Relaxed crystal structures

Be4TeSe3 (P3m1), relaxed in r2SCAN+rVV10:
{"group": "P3m1", "cell": {"a": 3.722, "c": 12.271}, "sites": [["Be", "1b", "1/3", "2/3", 0], ["Se", "1b", "1/3", "2/3", 0.1812], ["Be", "1c", "2/3", "1/3", 0.2405], ["Se", "1c", "2/3", "1/3", 0.4232], ["Be", "1b", "1/3", "2/3", 0.4826], ["Se", "1b", "1/3", "2/3", 0.6655], ["Be", "1c", "2/3", "1/3", 0.7236], ["Te", "1c", "2/3", "1/3", 0.9228]]}

Be4TeSe3 (P3m1), relaxed in r2SCAN+rVV10:
{"group": "P3m1", "cell": {"a": 3.722, "c": 24.53}, "sites": [["Be", "1b", "1/3", "2/3", 0], ["Se", "1b", "1/3", "2/3", 0.0907], ["Be", "1c", "2/3", "1/3", 0.1203], ["Se", "1c", "2/3", "1/3", 0.2117], ["Be", "1b", "1/3", "2/3", 0.2414], ["Se", "1b", "1/3", "2/3", 0.3328], ["Be", "1c", "2/3", "1/3", 0.3625], ["Se", "1c", "2/3", "1/3", 0.4539], ["Be", "1b", "1/3", "2/3", 0.4836], ["Se", "1b", "1/3", "2/3", 0.575], ["Be", "1c", "2/3", "1/3", 0.6047], ["Se", "1c", "2/3", "1/3", 0.6962], ["Be", "1b", "1/3", "2/3", 0.7253], ["Te", "1b", "1/3", "2/3", 0.825], ["Be", "1c", "2/3", "1/3", 0.8629], ["Te", "1c", "2/3", "1/3", 0.9615]]}

Be4TeSe3 (P3m1), relaxed in r2SCAN+rVV10:
{"group": "P3m1", "cell": {"a": 3.722, "c": 36.789}, "sites": [["Be", "1b", "1/3", "2/3", 0], ["Se", "1b", "1/3", "2/3", 0.0604], ["Be", "1c", "2/3", "1/3", 0.0802], ["Se", "1c", "2/3", "1/3", 0.1411], ["Be", "1b", "1/3", "2/3", 0.161], ["Se", "1b", "1/3", "2/3", 0.2219], ["Be", "1c", "2/3", "1/3", 0.2417], ["Se", "1c", "2/3", "1/3", 0.3026], ["Be", "1b", "1/3", "2/3", 0.3225], ["Se", "1b", "1/3", "2/3", 0.3834], ["Be", "1c", "2/3", "1/3", 0.4032], ["Se", "1c", "2/3", "1/3", 0.4641], ["Be", "1b", "1/3", "2/3", 0.484], ["Se", "1b", "1/3", "2/3", 0.5449], ["Be", "1c", "2/3", "1/3", 0.5647], ["Se", "1c", "2/3", "1/3", 0.6256], ["Be", "1b", "1/3", "2/3", 0.6455], ["Se", "1b", "1/3", "2/3", 0.7064], ["Be", "1c", "2/3", "1/3", 0.7258], ["Te", "1c", "2/3", "1/3", 0.7923], ["Be", "1b", "1/3", "2/3", 0.8176], ["Te", "1b", "1/3", "2/3", 0.8834], ["Be", "1c", "2/3", "1/3", 0.9086], ["Te", "1c", "2/3", "1/3", 0.9743]]}

Zn4TeSe3 (P3m1), relaxed in r2SCAN+rVV10:
{"group": "P3m1", "cell": {"a": 4.061, "c": 13.353}, "sites": [["Zn", "1b", "1/3", "2/3", 0], ["Se", "1b", "1/3", "2/3", 0.1824], ["Zn", "1c", "2/3", "1/3", 0.2409], ["Se", "1c", "2/3", "1/3", 0.4245], ["Zn", "1b", "1/3", "2/3", 0.4831], ["Se", "1b", "1/3", "2/3", 0.6667], ["Zn", "1c", "2/3", "1/3", 0.7254], ["Te", "1c", "2/3", "1/3", 0.9223]]}

Be4TeSe3 (Pmm2), relaxed in r2SCAN+rVV10:
{"group": "Pmm2", "cell": {"a": 3.734, "b": 7.47, "c": 5.258}, "sites": [["Be", "1a", 0, 0, 0], ["Be", "1b", 0, 0.5, 0.0384], ["Be", "2h", 0.5, 0.2654, 0.5405], ["Te", "1c", 0.5, 0, 0.2797], ["Se", "1d", 0.5, 0.5, 0.2812], ["Se", "2g", 0, 0.2586, 0.7805]]}
